Relaxed surfaces of MgScZrN3 (Imm2)

Miller indices refer to the conventional cell with roughly a = 3.2 Å, b = 4.5 Å, c = 9.6 Å. A slab's termination, or an adsorbate's site, needn't be the most stable one. Unless it was free, the lattice is the bulk crystal's, which may come from another functional.

A (103) slab (5 Mg, 15 N, 5 Sc and 5 Zr atoms), relaxed in r2SCAN with the first 6 atoms held:
30
Lattice="4.4647 0 0 -2.2323 6.7844 0 0 0 24.1528" pbc="T T F"
N 0 4.44 12.023
Zr 0 2.227 12.072
N 2.232 2.285 12.13
Sc 2.232 4.506 12.089
Mg 0 6.75 12.072
N 2.232 6.779 12.1
N 2.232 2.163 7.529
N 0 0.031 7.609
Zr 2.232 0.018 7.602
Sc 0 2.273 7.602
Mg 2.232 4.446 7.641
N 0 4.501 7.648
N 0 6.729 9.705
Mg 2.232 2.233 9.799
N 0 2.256 9.812
Zr 0 4.478 9.793
Sc 2.232 6.77 9.826
N 2.232 4.563 9.9
N 0 2.168 14.253
Mg 0 4.486 14.349
Sc 2.232 2.233 14.359
N 2.232 4.499 14.416
N 0 6.783 14.413
Zr 2.232 6.755 14.36
Mg 0 2.254 16.511
N 2.232 2.275 16.534
Zr 2.232 4.423 16.548
N 2.232 6.701 16.511
Sc 0 6.77 16.576
N 0 4.549 16.67

A (010) slab (5 Mg, 15 N, 5 Sc and 5 Zr atoms), relaxed in r2SCAN:
30
Lattice="3.2044 0 0 0 9.576 0 0 0 23.9294" pbc="T T F"
N 1.602 1.681 7.548
N 1.602 4.748 7.489
Sc 0 6.409 7.53
Mg 0 9.572 7.547
Zr 0 3.19 7.607
N 1.602 7.903 7.564
Sc 1.602 1.546 9.743
N 0 3.142 9.711
Mg 1.602 4.829 9.726
N 0 6.448 9.707
Zr 1.602 7.993 9.707
N 0 9.555 9.776
N 1.602 1.699 11.965
Zr 0 3.218 11.965
N 1.602 4.754 11.965
Sc 0 6.387 11.965
N 1.602 7.88 11.965
Mg 0 9.564 11.965
Sc 1.602 1.546 14.186
N 0 3.142 14.219
Mg 1.602 4.829 14.203
N 0 6.448 14.222
Zr 1.602 7.993 14.223
N 0 9.555 14.154
Zr 0 3.19 16.323
N 1.602 1.681 16.382
N 1.602 4.748 16.44
Sc 0 6.409 16.399
N 1.602 7.903 16.365
Mg 0 9.572 16.382

A (105) slab (7 Mg, 21 N, 7 Sc and 7 Zr atoms), relaxed in r2SCAN with the first 14 atoms held:
42
Lattice="4.4647 0 0 -2.2323 9.3327 0 0 0 25.9803" pbc="T T F"
Zr 0 6.02 11.336
N 2.232 6.062 11.406
N 0 8.179 11.824
Sc 2.232 8.226 11.904
Mg 2.232 1.075 12.432
N 0 1.096 12.466
Zr 0 3.269 12.98
N 2.232 3.311 13.05
N 0 5.428 13.468
Sc 2.232 5.476 13.548
Mg 0 7.658 14.076
N 2.232 7.678 14.11
Zr 0 0.519 14.623
N 2.232 0.561 14.694
N 2.232 0.192 7.566
Mg 0 0.254 7.601
N 0 2.294 8.176
Zr 2.232 2.256 8.165
N 2.232 4.367 8.606
Sc 0 4.403 8.684
Mg 2.232 6.418 9.237
N 0 6.497 9.251
Zr 0 8.649 9.463
N 2.232 8.763 9.668
N 2.232 1.62 10.166
Sc 0 1.612 10.276
N 0 3.822 10.848
Mg 2.232 3.818 10.792
N 0 2.682 15.094
Sc 2.232 2.73 15.131
Mg 0 4.889 15.671
N 2.232 4.904 15.799
Zr 2.232 7.177 16.434
N 0 7.167 16.553
N 2.232 9.321 16.735
Sc 2.232 0.125 16.788
Mg 0 2.186 17.243
N 2.232 2.171 17.308
Zr 2.232 4.244 17.788
N 0 4.31 17.947
N 2.232 6.317 18.426
Sc 0 6.273 18.459
